Relaxed point defects in Bi12SnO20 (I23)

Each is one defect in a periodic cell, named by the atoms that it adds and removes. Nearby atoms may have rearranged, and its site needn't be the most stable one. Unless it was free, the lattice is the bulk crystal's, which may come from another functional.

One interstitial Cu atom (Bi24CuO40Sn2, charge +1), relaxed in r2SCAN:
67
Lattice="0 0 -10.2601 0 10.2601 0 10.2601 0 0" pbc="T T T"
Bi 1.842 3.346 -10.185
Bi 8.491 3.327 -10.25
O 6.541 2.594 -10.06
Bi 8.391 7.025 -10.038
O 0.905 9.132 -9.403
O 2.37 5.129 -8.989
O 9.21 1.179 -8.945
O 7.623 5.199 -8.839
Bi 3.371 0.457 -8.496
Bi 4.962 7.081 -8.536
Bi 5.379 3.47 -8.372
Bi 6.95 10.24 -8.381
O 8.08 8.284 -8.261
O 1.963 2.171 -8.244
Cu 2.01 8.302 -8.222
O 5.138 9.059 -7.878
O 5.055 1.498 -7.656
O 10.105 3.846 -7.579
O 10.186 6.554 -7.611
O 3.055 7.226 -7.153
Bi 0.204 1.867 -6.966
O 7.076 3.2 -6.978
Bi 1.7 5.297 -7.018
Bi 8.339 5.059 -6.865
Bi 9.828 8.524 -6.89
O 2.598 0.065 -6.541
O 7.619 0.091 -6.404
O 3.938 4.062 -6.275
O 6.207 6.328 -6.295
Bi 6.928 1.856 -5.173
O 1.389 2.653 -5.161
O 8.775 7.719 -5.169
Bi 3.186 8.578 -5.24
Sn 5.086 5.192 -5.138
O 1.208 7.912 -5.095
Bi 3.364 1.937 -5.016
Bi 6.798 8.415 -4.857
O 8.851 2.569 -4.82
O 6.225 4.044 -3.998
O 3.937 6.34 -4.02
O 2.627 0.176 -3.808
O 7.656 10.104 -3.679
Bi 1.849 4.893 -3.405
Bi 10.23 1.775 -3.279
Bi 8.399 5.211 -3.301
Bi 0.01 8.425 -3.306
O 3.252 3.198 -3.172
O 7.037 6.997 -3.17
O 10.159 6.457 -2.606
O 5.056 8.878 -2.613
O 5.381 1.418 -2.533
O 0.164 3.721 -2.541
O 1.974 8.292 -2.156
Bi 5.183 6.904 -1.898
Bi 5.039 3.337 -1.811
Bi 3.233 10.067 -1.827
Bi 6.922 0.031 -1.73
O 8.718 1.54 -1.497
O 7.708 4.861 -1.369
O 2.569 5.201 -1.442
O 1.258 1.066 -1.18
O 8.989 9.01 -1.057
Bi 1.703 6.936 -0.41
Sn 10.049 0.183 -0.18
O 6.402 7.612 -0.13
O 3.812 2.643 -0.04
O 3.676 7.674 -0.023

One interstitial Cu atom (Bi24CuO40Sn2, charge +3), loosely relaxed in r2SCAN:
67
Lattice="0 0 -10.2601 0 10.2601 0 10.2601 0 0" pbc="T T T"
O 6.536 2.612 -10.187
Bi 1.868 3.326 -10.082
Bi 8.399 6.912 -10.112
O 3.729 7.694 -10.076
O 8.952 0.98 -9.218
O 1.052 9.103 -8.995
O 7.739 5.176 -8.926
O 2.657 5.036 -8.843
Bi 6.805 9.814 -8.662
Bi 5.23 3.222 -8.511
Bi 3.322 0.077 -8.43
Bi 4.9 6.837 -8.412
O 2.116 2.048 -8.24
O 8.213 8.155 -8.188
O 5.076 1.245 -7.883
O 9.689 3.264 -7.864
Cu 8.36 1.967 -7.764
O 5.149 8.81 -7.661
O 0.119 6.344 -7.649
O 7.135 3.11 -7.013
Bi 8.49 5.018 -6.976
O 3.192 7.036 -6.961
Bi 10.081 8.312 -6.964
O 7.66 0.486 -6.891
Bi 2.027 5.238 -6.859
Bi 0.65 1.544 -6.757
O 2.564 10.241 -6.458
O 4.006 4.06 -6.218
O 6.379 6.212 -6.233
O 1.517 2.616 -5.172
O 8.899 7.62 -5.171
Bi 3.304 8.465 -5.184
Sn 5.183 5.151 -5.074
Bi 7.002 1.801 -5.047
O 8.993 2.431 -4.977
Bi 6.914 8.25 -4.999
O 1.374 7.735 -4.924
Bi 3.501 1.905 -4.777
O 6.287 3.91 -4.004
O 4.032 6.32 -3.972
O 7.652 10.083 -3.842
O 2.605 0.175 -3.714
Bi 1.841 5.04 -3.269
Bi 8.47 5.315 -3.348
Bi 0.094 8.487 -3.262
Bi 10.167 1.846 -3.218
O 6.957 7.006 -3.243
O 3.206 3.249 -3.092
O 5.244 1.407 -2.606
O 0.099 3.824 -2.543
O 10.129 6.532 -2.542
O 4.939 8.898 -2.523
O 8.257 1.975 -2.077
Bi 6.985 0.148 -1.864
Bi 5.075 3.357 -1.828
Bi 5.188 6.949 -1.818
O 1.795 8.488 -1.76
Bi 3.288 10.158 -1.747
O 7.709 5.073 -1.395
O 2.555 5.328 -1.328
O 9.056 9.18 -1.139
O 1.148 1.227 -0.978
Bi 8.483 3.345 -0.297
O 3.835 2.643 -0.086
Bi 1.766 6.989 -0.087
O 6.442 7.649 -0.044
Sn 0.038 10.193 -0.009

One interstitial Cu atom (Bi24CuO40Sn2, charge +2, atomic moments summing to 0.9 μB), loosely relaxed in r2SCAN:
67
Lattice="0 0 -10.2601 0 10.2601 0 10.2601 0 0" pbc="T T T"
Bi 1.849 3.373 -10.18
Bi 8.336 7.05 -10.073
O 6.544 2.599 -10.037
O 3.328 7.809 -9.838
O 0.805 9.036 -9.304
O 2.349 5.13 -8.989
O 9.234 1.184 -8.934
O 7.606 5.194 -8.853
Bi 3.43 0.598 -8.628
Bi 5.011 7.062 -8.495
Bi 6.95 10.233 -8.358
Bi 5.431 3.505 -8.343
O 8.078 8.274 -8.264
Cu 2.262 8.404 -8.267
O 1.983 2.179 -8.201
O 5.173 9.044 -7.834
O 0 6.576 -7.661
O 5.049 1.523 -7.617
O 10.098 3.849 -7.601
O 3.126 7.154 -7.112
Bi 0.18 1.875 -6.978
Bi 1.703 5.297 -7.009
Bi 9.871 8.535 -6.956
O 7.097 3.221 -6.941
Bi 8.356 5.085 -6.892
O 2.386 9.882 -6.92
O 7.634 0.104 -6.383
O 6.197 6.319 -6.363
O 3.943 4.045 -6.201
Bi 3.214 8.552 -5.277
O 8.808 7.733 -5.189
Bi 6.912 1.871 -5.133
O 1.363 2.664 -5.149
Sn 5.11 5.222 -5.14
O 1.259 7.82 -5.091
Bi 3.356 2.044 -4.965
Bi 6.85 8.47 -4.913
O 8.817 2.609 -4.734
O 6.228 4.075 -3.981
O 3.983 6.415 -4.045
O 2.568 0.178 -3.858
O 7.675 10.107 -3.676
Bi 1.812 4.926 -3.384
Bi 0.04 8.397 -3.363
Bi 10.218 1.764 -3.268
Bi 8.393 5.154 -3.329
O 3.282 3.225 -3.168
O 7 6.958 -3.216
O 5.461 1.478 -2.561
O 10.17 6.437 -2.624
O 5.062 8.913 -2.633
O 0.176 3.716 -2.522
O 1.992 8.26 -2.113
Bi 5.206 6.922 -2.013
Bi 3.193 10.075 -1.88
Bi 5.101 3.361 -1.77
Bi 6.922 0.033 -1.729
O 8.738 1.522 -1.47
O 7.661 4.776 -1.418
O 2.553 5.218 -1.42
O 1.278 1.014 -1.134
O 8.982 8.991 -1.051
Bi 1.559 6.901 -0.409
Sn 10.051 0.144 -0.154
O 6.346 7.649 -0.167
O 3.822 2.646 -0.004
Bi 8.509 3.314 0.001

One interstitial Cu atom (Bi48CuO80Sn4, charge -1), relaxed in r2SCAN:
133
Lattice="-10.2601 -10.2601 0 -10.2601 0 -10.2601 0 -10.2601 -10.2601" pbc="T T T"
Sn -20.512 -20.511 -20.512
O -18.541 -18.587 -18.59
O -12.15 -12.159 -18.557
Bi -10.287 -12.095 -17.174
Bi -10.093 -8.442 -17.205
O -7.665 -10.375 -16.761
O -12.919 -10.078 -16.724
O -16.521 -16.562 -16.535
O -14.253 -14.276 -16.5
O -11.638 -12.932 -15.525
O -8.88 -7.668 -15.492
Sn -15.402 -15.428 -15.382
Cu -11.308 -10.264 -15.387
O -8.875 -12.857 -15.284
Bi -13.63 -12.265 -15.257
O -11.643 -7.59 -15.255
Bi -6.928 -8.409 -15.219
O -14.287 -16.597 -14.256
O -16.494 -14.234 -14.259
O -12.921 -10.444 -14.061
O -7.664 -10.15 -14.015
Bi -12.066 -15.286 -13.572
Bi -10.084 -12.08 -13.57
Bi -10.292 -8.428 -13.605
Bi -8.437 -5.235 -13.559
O -13.477 -13.52 -13.459
O -7.071 -7.05 -13.446
O -10.138 -16.786 -12.857
O -10.356 -14.116 -12.85
O -15.525 -11.647 -12.803
O -5.207 -11.62 -12.79
O -15.263 -8.89 -12.807
O -5.003 -8.896 -12.807
O -10.185 -6.369 -12.823
O -10.35 -3.72 -12.846
O -12.189 -18.576 -12.185
O -18.577 -12.188 -12.189
O -8.275 -12.202 -12.188
O -12.153 -8.364 -12.223
Bi -15.271 -13.594 -12.09
Bi -17.221 -10.411 -12.072
Bi -6.955 -10.418 -12.059
Bi -13.517 -10.113 -12.083
Bi -3.271 -10.108 -12.063
Bi -5.262 -6.939 -12.12
O -12.798 -15.521 -11.617
O -7.716 -15.287 -11.62
O -12.795 -5.248 -11.634
O -7.703 -4.99 -11.615
O -11.407 -11.387 -11.416
O -9.07 -9.159 -11.39
Bi -12.052 -6.988 -10.466
Bi -12.069 -17.233 -10.391
Bi -8.439 -13.548 -10.414
O -14.027 -12.856 -10.381
O -16.738 -7.662 -10.38
O -6.481 -7.67 -10.377
Bi -8.445 -3.269 -10.402
O -3.757 -12.859 -10.344
Sn -10.25 -10.273 -10.273
O -14.014 -7.666 -10.173
Bi -8.436 -17.234 -10.1
Bi -12.073 -13.552 -10.129
O -6.481 -12.86 -10.137
O -16.745 -12.85 -10.143
O -3.764 -7.668 -10.139
Bi -8.441 -6.991 -10.117
Bi -12.056 -3.278 -10.05
O -9.126 -11.409 -9.115
O -11.378 -9.137 -9.12
O -1.151 -9.137 -9.112
O -9.069 -1.105 -9.14
O -7.714 -15.496 -8.895
O -12.799 -15.26 -8.902
O -7.704 -5.273 -8.902
O -12.796 -5.017 -8.882
Bi -13.534 -10.416 -8.455
Bi -17.218 -10.107 -8.457
Bi -5.287 -13.586 -8.414
Bi -3.258 -10.412 -8.439
Bi -6.958 -10.113 -8.445
Bi -15.196 -6.944 -8.41
Bi -5.006 -6.927 -8.43
Bi -5.265 -3.326 -8.402
O -12.185 -12.204 -8.336
O -8.317 -8.337 -8.331
O -10.353 -16.665 -7.663
O -10.136 -13.996 -7.662
O -15.259 -11.632 -7.711
O -5.002 -11.634 -7.707
O -15.469 -8.905 -7.726
O -5.262 -8.874 -7.716
O -10.35 -6.542 -7.671
O -10.189 -3.897 -7.688
O -7.069 -13.445 -7.067
O -13.426 -7.094 -7.079
O -3.211 -7.007 -7.066
O -7.076 -3.207 -7.078
Bi -10.409 -12.043 -6.976
Bi -10.103 -8.493 -6.977
Bi -8.435 -5.025 -6.958
Bi -8.439 -15.248 -6.946
Bi -12.035 -5.28 -6.944
Bi -1.807 -5.237 -6.946
O -7.677 -10.373 -6.496
O -12.817 -10.161 -6.505
O -6.233 -6.291 -6.264
O -4.03 -3.93 -6.27
Bi -6.937 -12.105 -5.29
Bi -13.57 -8.427 -5.301
Bi -3.372 -8.259 -5.267
Bi -6.924 -1.856 -5.301
O -11.608 -12.781 -5.234
O -8.9 -7.742 -5.241
Sn -5.141 -5.098 -5.14
O -8.897 -12.783 -5.016
Bi -6.94 -8.419 -4.966
O -11.61 -7.744 -5.026
Bi -3.308 -1.837 -4.958
O -3.991 -6.249 -4.024
O -6.262 -3.964 -3.99
O -12.816 -10.365 -3.754
O -7.679 -10.15 -3.761
Bi -10.101 -12.03 -3.283
Bi -10.41 -8.48 -3.283
Bi -8.439 -5.275 -3.309
Bi -1.774 -4.984 -3.312
O -7.069 -7.077 -3.189
O -3.169 -3.174 -3.18
Bi -5.284 -6.939 -1.841
Bi -4.94 -3.32 -1.845
O -9.127 -9.112 -1.149
O -1.12 -1.127 -1.145

One interstitial Cu atom (Bi48CuO80Sn4, atomic moments summing to 0.7 μB), relaxed in r2SCAN:
133
Lattice="-10.2601 -10.2601 0 -10.2601 0 -10.2601 0 -10.2601 -10.2601" pbc="T T T"
Sn -10.254 -10.256 -20.511
O -18.548 -18.578 -18.585
O -12.159 -12.169 -18.572
Bi -10.327 -12.11 -17.225
Bi -10.075 -8.438 -17.229
O -7.668 -10.377 -16.761
O -12.931 -10.086 -16.72
O -16.527 -16.548 -16.538
O -14.253 -14.281 -16.517
O -11.666 -12.848 -15.53
O -8.884 -7.674 -15.499
Sn -15.398 -15.423 -15.382
Cu -11.386 -10.26 -15.384
O -8.882 -12.848 -15.282
Bi -13.674 -12.261 -15.243
Bi -6.935 -8.412 -15.233
O -11.668 -7.675 -15.248
O -14.257 -16.565 -14.254
O -16.508 -14.248 -14.258
O -12.933 -10.436 -14.059
O -7.669 -10.147 -14.019
Bi -12.083 -15.279 -13.573
Bi -10.071 -12.083 -13.551
Bi -10.328 -8.411 -13.552
Bi -8.414 -5.247 -13.571
O -13.476 -13.511 -13.453
O -7.063 -7.053 -13.457
O -10.143 -16.772 -12.852
O -10.362 -14.075 -12.85
O -15.51 -11.638 -12.795
O -5.223 -11.617 -12.792
O -15.262 -8.893 -12.8
O -5.01 -8.901 -12.799
O -10.149 -6.414 -12.823
O -10.362 -3.735 -12.844
O -12.189 -18.58 -12.188
O -18.576 -12.197 -12.193
O -8.285 -12.207 -12.195
O -12.158 -8.353 -12.205
Bi -15.263 -13.59 -12.085
Bi -17.229 -10.413 -12.067
Bi -6.956 -10.408 -12.066
Bi -13.529 -10.109 -12.074
Bi -3.274 -10.108 -12.063
Bi -5.268 -6.943 -12.112
O -12.793 -15.516 -11.616
O -7.715 -15.285 -11.62
O -12.793 -5.24 -11.624
O -7.699 -5.003 -11.617
O -11.391 -11.394 -11.422
O -9.102 -9.131 -11.403
Bi -12.065 -17.234 -10.395
Bi -8.44 -13.549 -10.406
O -14.027 -12.856 -10.376
O -3.761 -12.851 -10.355
O -16.739 -7.663 -10.372
O -6.484 -7.671 -10.377
Bi -12.059 -6.98 -10.429
Bi -8.443 -3.283 -10.404
Sn -10.255 -10.265 -10.271
O -14.018 -7.671 -10.165
Bi -8.438 -17.233 -10.112
Bi -12.067 -13.547 -10.125
O -6.481 -12.858 -10.146
O -16.747 -12.85 -10.142
O -3.764 -7.664 -10.145
Bi -8.441 -6.977 -10.114
Bi -12.061 -3.282 -10.089
O -9.117 -11.399 -9.128
O -11.389 -9.13 -9.125
O -1.132 -9.128 -9.102
O -9.102 -1.13 -9.12
O -7.714 -15.496 -8.899
O -12.793 -15.265 -8.903
O -7.699 -5.258 -8.901
O -12.793 -5.023 -8.895
Bi -13.536 -10.413 -8.454
Bi -17.216 -10.115 -8.453
Bi -6.968 -10.11 -8.452
Bi -5.281 -13.584 -8.42
Bi -3.271 -10.413 -8.443
Bi -15.221 -6.945 -8.418
Bi -5.002 -6.931 -8.435
Bi -5.27 -3.32 -8.408
O -12.188 -12.2 -8.332
O -8.316 -8.326 -8.326
O -10.363 -16.705 -7.668
O -10.142 -14.011 -7.667
O -15.27 -11.623 -7.719
O -5.004 -11.63 -7.718
O -15.483 -8.904 -7.727
O -5.248 -8.883 -7.725
O -10.363 -6.525 -7.674
O -10.149 -3.848 -7.692
O -7.066 -13.447 -7.073
O -13.439 -7.082 -7.074
O -3.214 -7.012 -7.069
O -7.063 -3.207 -7.064
Bi -10.406 -12.053 -6.976
Bi -10.106 -8.478 -6.976
Bi -8.421 -15.238 -6.943
Bi -12.073 -5.297 -6.945
Bi -1.824 -5.244 -6.946
Bi -8.412 -5.013 -6.947
O -7.666 -10.369 -6.495
O -12.838 -10.159 -6.497
O -6.248 -6.275 -6.263
O -3.997 -3.956 -6.268
Bi -6.949 -12.103 -5.285
Bi -13.576 -8.427 -5.288
Bi -3.416 -8.26 -5.279
Bi -6.933 -1.85 -5.287
O -11.615 -12.785 -5.239
O -8.906 -7.731 -5.24
Sn -5.136 -5.099 -5.139
O -8.903 -12.79 -5.02
Bi -6.951 -8.419 -4.975
O -11.618 -7.737 -5.021
Bi -3.314 -1.835 -4.971
O -3.992 -6.241 -4.006
O -6.266 -3.975 -3.985
O -12.836 -10.364 -3.761
O -7.666 -10.154 -3.764
Bi -10.105 -12.043 -3.284
Bi -10.407 -8.47 -3.284
Bi -8.422 -5.284 -3.315
Bi -1.812 -4.967 -3.312
O -7.066 -7.075 -3.186
O -3.18 -3.182 -3.185
Bi -5.279 -6.939 -1.839
Bi -4.963 -3.316 -1.841
O -9.117 -9.121 -1.135
O -1.13 -1.132 -1.137

One interstitial Ag atom (AgBi24O40Sn2, charge +1), loosely relaxed in r2SCAN:
67
Lattice="0 0 -10.2601 0 10.2601 0 10.2601 0 0" pbc="T T T"
O 6.499 2.602 -10.149
Bi 1.846 3.318 -10.136
Bi 8.463 6.969 -10.138
O 3.799 7.672 -10.15
O 1.137 9.114 -9.16
O 9.15 1.144 -9.071
O 2.611 5.009 -8.911
O 7.726 5.258 -8.893
Bi 3.329 0.144 -8.473
Bi 6.96 10.122 -8.452
Bi 5.269 3.329 -8.421
Bi 4.992 6.936 -8.443
O 8.404 8.377 -8.379
O 2.025 1.983 -8.334
O 0.143 6.408 -7.763
O 5.234 8.898 -7.752
O 5.022 1.366 -7.741
O 10.166 3.78 -7.724
O 3.182 7.075 -7.097
Bi 10.241 8.375 -7.138
Bi 0.273 1.854 -7.047
O 7.055 3.236 -7.049
Bi 1.889 5.249 -6.956
Bi 8.434 4.986 -6.949
O 7.461 0.134 -6.461
O 2.566 10.139 -6.533
O 4.041 3.997 -6.258
O 6.327 6.274 -6.262
O 1.4 2.63 -5.289
O 8.891 7.931 -5.283
Bi 3.319 8.421 -5.317
Ag 9.384 0.021 -5.152
Bi 6.836 1.945 -5.242
Sn 5.175 5.142 -5.129
Bi 3.321 1.86 -4.985
O 1.396 7.648 -5.006
Bi 6.847 8.342 -4.973
O 8.872 2.384 -4.943
O 6.324 4.012 -3.99
O 4.042 6.277 -3.986
O 2.592 0.109 -3.773
O 7.499 10.142 -3.771
Bi 1.907 5.011 -3.326
Bi 8.451 5.275 -3.299
O 3.201 3.18 -3.189
O 7.087 7.034 -3.19
Bi 0.269 8.412 -3.241
Bi 10.223 1.888 -3.119
O 10.196 6.478 -2.563
O 5.257 1.369 -2.521
O 0.169 3.852 -2.498
O 5.06 8.898 -2.523
O 2.046 8.269 -1.957
O 8.414 1.891 -1.859
Bi 6.969 0.142 -1.783
Bi 4.99 3.323 -1.821
Bi 5.288 6.931 -1.837
Bi 3.342 10.115 -1.828
O 7.748 5.011 -1.354
O 2.625 5.237 -1.365
O 9.141 9.115 -1.18
O 1.136 1.137 -1.118
Bi 1.857 6.945 -0.161
O 3.784 2.575 -0.129
Bi 8.458 3.301 -0.096
O 6.502 7.66 -0.098
Sn 10.222 0.002 -0.004

One interstitial Ag atom (AgBi24O40Sn2, charge +3), relaxed in r2SCAN:
67
Lattice="0 0 -10.2601 0 10.2601 0 10.2601 0 0" pbc="T T T"
O 6.561 2.592 -10.198
Bi 8.366 6.873 -10.163
Bi 1.857 3.288 -10.055
O 3.688 7.705 -10.051
O 9.034 0.772 -9.327
O 7.77 5.134 -8.966
O 1.033 9.046 -8.927
O 2.675 5.104 -8.846
Bi 6.818 9.72 -8.674
Bi 5.216 3.195 -8.524
Bi 3.358 0.021 -8.401
Bi 4.848 6.801 -8.411
O 2.215 2.102 -8.221
O 8.201 8.055 -8.172
O 5.11 1.209 -7.93
O 9.838 3.361 -7.894
Ag 8.348 1.933 -7.848
O 5.112 8.785 -7.681
O 0.157 6.381 -7.644
Bi 8.51 5.06 -7.007
Bi 10.055 8.354 -7.012
O 7.09 3.176 -6.913
Bi 2.023 5.244 -6.855
O 3.193 7.038 -6.913
O 7.581 0.322 -6.827
Bi 0.71 1.583 -6.779
O 2.589 0.001 -6.429
O 4.013 4.059 -6.24
O 6.396 6.21 -6.246
O 1.533 2.615 -5.138
Sn 5.205 5.136 -5.097
O 8.894 7.609 -5.135
Bi 3.321 8.47 -5.133
Bi 7.039 1.797 -5.001
O 9.047 2.387 -5.005
Bi 6.904 8.252 -4.999
O 1.412 7.727 -4.819
Bi 3.528 1.914 -4.749
O 6.29 3.9 -3.999
O 4.045 6.299 -3.992
O 7.653 10.038 -3.812
O 2.594 0.218 -3.673
Bi 8.465 5.347 -3.378
Bi 1.851 5.09 -3.292
Bi 10.258 8.521 -3.307
Bi 10.239 1.882 -3.244
O 6.914 6.991 -3.245
O 3.214 3.298 -3.095
O 5.203 1.408 -2.615
O 0.1 3.858 -2.553
O 4.792 8.843 -2.553
O 10.094 6.576 -2.539
O 8.238 1.984 -2.153
Bi 7.045 0.162 -1.83
Bi 5.082 3.367 -1.84
Bi 5.123 6.921 -1.827
Bi 3.323 10.245 -1.718
O 1.518 8.776 -1.477
O 7.722 5.056 -1.415
O 2.598 5.475 -1.39
O 8.979 9.2 -1.2
O 1.177 1.311 -0.923
Bi 8.505 3.321 -0.363
Sn 0.189 10.037 -0.16
O 3.838 2.657 -0.11
Bi 1.737 6.958 -0.007
O 6.41 7.618 -0.04

One interstitial Ag atom (AgBi24O40Sn2, charge -1), loosely relaxed in r2SCAN:
67
Lattice="0 0 -10.2601 0 10.2601 0 10.2601 0 0" pbc="T T T"
Bi 8.475 3.183 -10.251
O 6.486 7.619 -10.259
O 3.735 7.609 -10.138
O 6.473 2.58 -10.034
Bi 8.451 6.9 -9.948
O 8.818 0.974 -9.429
O 1.08 8.92 -9.277
O 1.512 1.353 -9.137
O 2.509 4.843 -8.964
O 7.684 5.195 -8.812
Bi 3.294 10.091 -8.667
Bi 4.948 6.795 -8.46
Bi 6.874 9.989 -8.467
Bi 5.145 3.234 -8.381
O 8.275 8.318 -8.213
O 4.741 1.288 -7.809
O 10.08 3.671 -7.756
O 0.025 6.385 -7.766
O 5.101 8.769 -7.778
Bi 1.756 5.213 -7.057
O 3.15 6.953 -7.127
Bi 1.047 2.001 -7.026
Bi 10.254 8.387 -7.01
O 6.882 3.196 -6.941
Bi 8.438 4.823 -6.867
O 2.438 9.949 -6.765
O 7.15 0.085 -6.406
Ag 9.186 0.71 -6.332
O 6.275 6.327 -6.294
O 3.963 4.028 -6.139
Bi 3.337 8.421 -5.419
O 8.955 7.849 -5.198
Sn 5.134 5.242 -5.131
O 1.397 7.717 -5.067
Bi 6.799 2.068 -5.008
Bi 6.962 8.439 -4.892
Bi 3.419 2.017 -4.823
O 1.436 2.761 -4.768
O 8.722 2.883 -4.821
O 6.238 4.096 -3.958
O 4.044 6.4 -3.975
O 2.734 0.089 -3.885
O 7.743 10.199 -3.747
Bi 1.876 4.973 -3.398
Bi 10.102 1.873 -3.341
Bi 0.181 8.521 -3.306
Bi 8.518 5.294 -3.191
O 3.373 3.278 -3.083
O 7.163 7.102 -3.073
O 5.386 1.422 -2.556
O 0.014 6.541 -2.592
O 0.191 3.816 -2.491
O 5.111 8.922 -2.497
O 2.04 8.338 -1.991
O 8.286 2.057 -1.923
Bi 3.359 10.136 -1.905
Bi 5.328 6.958 -1.832
Bi 7.178 0.161 -1.733
Bi 5.164 3.344 -1.743
O 1.122 1.119 -1.475
O 2.616 5.225 -1.436
O 9.264 9.232 -1.25
O 7.813 5.022 -1.243
Bi 1.762 6.977 -0.287
O 3.791 2.579 -0.197
Bi 1.824 3.287 -0.206
Sn 0.141 0.121 -0.014

One interstitial Ag atom (AgBi24O40Sn2, charge +2, atomic moments summing to 0.9 μB), loosely relaxed in r2SCAN:
67
Lattice="0 0 -10.2601 0 10.2601 0 10.2601 0 0" pbc="T T T"
O 6.576 2.64 -10.164
Bi 8.384 6.903 -10.155
Bi 1.847 3.24 -10.027
O 3.691 7.697 -10.038
O 8.964 0.823 -9.6
O 7.849 5.147 -8.963
O 0.995 9.085 -8.937
O 2.641 5.072 -8.844
Bi 6.834 9.767 -8.553
Bi 5.198 3.241 -8.46
Bi 3.313 0.068 -8.359
Bi 4.859 6.819 -8.393
O 2.152 2.039 -8.211
O 8.237 8.084 -8.185
Ag 8.247 2.025 -8.109
O 5.087 1.25 -7.832
O 10.049 3.509 -7.679
O 0.16 6.414 -7.627
O 5.133 8.78 -7.625
O 7.032 3.242 -6.953
Bi 8.515 5.057 -6.98
Bi 10.069 8.391 -6.999
Bi 1.956 5.24 -6.867
O 3.172 7.037 -6.944
Bi 0.521 1.681 -6.757
O 7.708 0.208 -6.7
O 2.604 10.21 -6.386
O 4.01 4.019 -6.254
O 6.353 6.236 -6.225
Bi 3.338 8.43 -5.16
Bi 7.056 1.742 -5.12
O 1.501 2.583 -5.109
Sn 5.197 5.095 -5.106
O 8.888 7.614 -5.14
O 9.053 2.376 -5.039
Bi 6.907 8.291 -4.991
Bi 3.487 1.86 -4.77
O 1.437 7.666 -4.826
O 6.287 3.903 -3.975
O 4.05 6.24 -3.967
O 7.645 10.075 -3.802
O 2.604 0.171 -3.653
Bi 8.446 5.367 -3.395
Bi 1.862 5.079 -3.301
Bi 0.03 8.507 -3.323
Bi 10.235 1.872 -3.244
O 6.954 7.036 -3.21
O 3.201 3.262 -3.094
O 5.192 1.372 -2.575
O 0.085 3.85 -2.565
O 10.113 6.557 -2.568
O 4.829 8.823 -2.536
O 8.229 2.014 -2.17
Bi 7.08 0.173 -1.801
Bi 5.056 3.339 -1.842
Bi 5.172 6.902 -1.824
Bi 3.353 10.219 -1.702
O 1.529 8.741 -1.484
O 7.711 5.091 -1.426
O 2.592 5.471 -1.393
O 9.013 9.154 -1.308
O 1.208 1.286 -0.979
Bi 8.518 3.349 -0.414
Sn 0.182 10.026 -0.218
O 3.826 2.626 -0.094
Bi 1.749 6.942 -0.007
O 6.421 7.623 -0.022
